Relaxed structures: P-6m2 MoP(0001) on P63mc AlN(0001)A

4 cells of MoP(0001) on 4 of AlN(0001)A, with [11-20] along [11-20]; the film is strained by −4.0% and −4.0% in the plane and +2.4% along its normal. The learned potential PET-MAD placed the film on the substrate, for up to three pairs of terminations. DFT then relaxed up to 6 Å on each side of the interface, with the rest of the substrate held and the rest of the film rigid, and the same atoms of each slab alone.

The interface (36 Al, 16 Mo, 36 N and 16 P atoms), relaxed in r2SCAN+rVV10:
104
Lattice="6.2031 0 0 -3.1016 5.3721 0 0 0 48" pbc="T T F"
Al -1.546 2.681 6.79
N 4.655 1.018 7.634
N -0.107 3.517 7.635
N 3.211 3.513 7.637
N 1.551 0.893 7.873
Al 1.553 4.474 8.037
Al 0.09 1.737 8.393
Al 3.015 1.736 8.393
Al -1.551 4.574 8.392
N 1.552 4.478 10.052
N -0.014 1.797 10.256
N 3.109 1.798 10.257
N -1.55 4.465 10.254
Al 1.548 0.896 10.808
Al 4.65 0.883 10.792
Al 0.013 3.588 10.791
Al 3.09 3.588 10.792
N 1.551 0.895 12.686
N 4.652 0.895 12.686
N 0 3.581 12.686
N 3.102 3.581 12.686
Al 0 1.791 13.274
Al 3.102 1.791 13.274
Al -1.551 4.477 13.274
Al 1.551 4.477 13.274
N 0 1.791 15.172
N 3.102 1.791 15.172
N -1.551 4.477 15.172
N 1.551 4.477 15.172
Al 1.551 0.895 15.76
Al 4.652 0.895 15.76
Al 0 3.581 15.76
Al 3.102 3.581 15.76
N 1.551 0.895 17.658
N 4.652 0.895 17.658
N 0 3.581 17.658
N 3.102 3.581 17.658
Al 0 1.791 18.246
Al 3.102 1.791 18.246
Al -1.551 4.477 18.246
Al 1.551 4.477 18.246
N 0 1.791 20.143
N 3.102 1.791 20.143
N -1.551 4.477 20.143
N 1.551 4.477 20.143
Al 1.551 0.895 20.732
Al 4.652 0.895 20.732
Al 0 3.581 20.732
Al 3.102 3.581 20.732
N 1.551 0.895 22.629
N 4.652 0.895 22.629
N 0 3.581 22.629
N 3.102 3.581 22.629
Al -0.007 1.795 23.224
Al 3.109 1.795 23.224
Al -1.551 4.468 23.224
Al 1.551 4.477 23.21
N -0.009 1.796 25.128
N 3.11 1.796 25.128
N -1.551 4.467 25.128
N 1.551 4.477 25.081
Al 1.55 0.895 25.614
Al 4.652 0.851 25.745
Al 0.038 3.603 25.745
Al 3.063 3.603 25.745
N 1.55 0.895 27.521
N 4.652 0.903 27.604
N -0.007 3.577 27.604
N 3.108 3.577 27.604
Al -0.013 1.798 27.911
Al 3.113 1.797 27.911
Al -1.551 4.463 27.911
Mo 1.55 0.895 29.913
Mo 4.652 0.855 29.865
Mo 0.034 3.602 29.865
Mo 3.069 3.6 29.865
P -1.548 2.684 31.359
P 1.553 2.695 31.434
P 0.01 5.366 31.433
P 3.095 5.365 31.434
Mo 1.555 0.892 33.117
Mo 4.654 0.897 33.11
Mo -0.001 3.578 33.11
Mo 3.108 3.577 33.108
P -1.549 2.684 34.727
P 1.554 2.686 34.729
P 0.005 5.369 34.729
P 3.103 5.369 34.729
Mo 1.552 0.894 36.368
Mo 4.654 0.894 36.368
Mo 0.002 3.58 36.368
Mo 3.103 3.58 36.368
P -1.549 2.685 38.013
P 1.552 2.685 38.013
P -3.1 5.371 38.013
P 0.001 5.371 38.013
Mo 1.551 0.892 39.618
Mo 4.653 0.892 39.618
Mo 0 3.578 39.618
Mo 3.102 3.578 39.618
P -1.549 2.685 41.281
P 1.553 2.685 41.281
P -3.1 5.371 41.281
P 0.002 5.371 41.281

The strained slab of P-6m2 MoP(0001) alone (16 Mo and 16 P atoms), relaxed in r2SCAN+rVV10:
32
Lattice="6.2031 0 0 -3.1016 5.3721 0 0 0 25.6" pbc="T T F"
Mo 1.553 0.89 7.123
Mo 4.652 0.893 7.124
Mo 0 3.576 7.124
Mo 3.1 3.58 7.123
P 1.551 2.682 8.581
P 4.651 2.683 8.581
P 0 5.368 8.581
P 3.102 5.37 8.581
Mo 1.554 0.89 10.282
Mo 4.655 0.89 10.282
Mo 0.003 3.576 10.282
Mo 3.104 3.576 10.282
P 1.553 2.68 11.899
P 4.654 2.681 11.899
P 0.002 5.367 11.899
P 3.104 5.367 11.899
Mo 1.552 0.89 13.543
Mo 4.653 0.89 13.543
Mo 0.001 3.576 13.543
Mo 3.103 3.576 13.543
P 1.552 2.681 15.187
P 4.653 2.681 15.187
P 0.001 5.367 15.187
P 3.103 5.367 15.187
Mo 1.551 0.888 16.793
Mo 4.652 0.888 16.793
Mo 0 3.574 16.793
Mo 3.102 3.574 16.793
P 1.552 2.681 18.456
P 4.654 2.681 18.456
P 0.002 5.367 18.456
P 3.103 5.367 18.456

The interface (36 Al, 16 Mo, 36 N and 16 P atoms), relaxed in r2SCAN+rVV10:
104
Lattice="6.2031 0 0 -3.1016 5.3721 0 0 0 48" pbc="T T F"
N 1.55 0.866 6.94
N -0.026 3.592 6.94
N 3.122 3.594 6.937
Al -1.552 4.475 7.387
Al 0.213 1.912 7.473
Al 2.885 1.915 7.472
Al 1.548 4.227 7.472
N -0.023 1.776 9.328
N 3.123 1.777 9.326
N 1.55 4.501 9.326
N -1.551 4.476 9.355
Al 1.55 0.866 9.902
Al 4.651 0.894 9.927
Al -0.026 3.595 9.901
Al 3.126 3.595 9.902
N 1.551 0.895 11.799
N 4.652 0.895 11.799
N 0 3.581 11.799
N 3.102 3.581 11.799
Al 0 1.791 12.387
Al 3.102 1.791 12.387
Al -1.551 4.477 12.387
Al 1.551 4.477 12.387
N 0 1.791 14.284
N 3.102 1.791 14.284
N -1.551 4.477 14.284
N 1.551 4.477 14.284
Al 1.551 0.895 14.873
Al 4.652 0.895 14.873
Al 0 3.581 14.873
Al 3.102 3.581 14.873
N 1.551 0.895 16.77
N 4.652 0.895 16.77
N 0 3.581 16.77
N 3.102 3.581 16.77
Al 0 1.791 17.359
Al 3.102 1.791 17.359
Al -1.551 4.477 17.359
Al 1.551 4.477 17.359
N 0 1.791 19.256
N 3.102 1.791 19.256
N -1.551 4.477 19.256
N 1.551 4.477 19.256
Al 1.551 0.895 19.845
Al 4.652 0.895 19.845
Al 0 3.581 19.845
Al 3.102 3.581 19.845
N 1.551 0.895 21.742
N 4.652 0.895 21.742
N 0 3.581 21.742
N 3.102 3.581 21.742
Al 0 1.791 22.331
Al 3.102 1.791 22.331
Al -1.551 4.477 22.331
Al 1.551 4.477 22.331
N -0.001 1.789 24.249
N 3.101 1.805 24.229
N -1.566 4.467 24.229
N 1.564 4.467 24.229
Al 1.57 0.882 24.794
Al 4.631 0.882 24.795
Al -0.001 3.602 24.795
Al 3.1 3.579 24.874
N 1.576 0.877 26.673
N 4.622 0.876 26.673
N -0.002 3.611 26.674
N 3.1 3.578 26.873
Al -0.002 1.788 27.08
Al 3.099 1.737 27.405
Al -1.51 4.5 27.405
Al 1.505 4.499 27.407
N -0.003 1.785 28.882
Mo 3.105 3.572 29.78
Mo 1.509 0.911 29.893
Mo 4.692 0.909 29.896
Mo 0 3.528 29.896
P 3.101 1.817 31.388
P 1.584 4.449 31.386
P -1.581 4.451 31.388
P 0.001 1.782 31.542
Mo 1.576 0.872 33.096
Mo 4.628 0.869 33.097
Mo 0.003 3.603 33.098
Mo 3.102 3.572 33.075
P 0.002 1.781 34.711
P 3.103 1.785 34.719
P -1.553 4.465 34.719
P 1.555 4.465 34.721
Mo 1.553 0.885 36.35
Mo 4.655 0.885 36.35
Mo 0.002 3.571 36.35
Mo 3.104 3.571 36.35
P 0.002 1.78 37.994
P 3.104 1.78 37.994
P -1.548 4.466 37.994
P 1.553 4.466 37.994
Mo 1.555 0.883 39.6
Mo 4.656 0.883 39.6
Mo 0.004 3.569 39.6
Mo 3.105 3.569 39.6
P 0.003 1.781 41.263
P 3.104 1.781 41.263
P -1.548 4.467 41.263
P 1.553 4.467 41.263
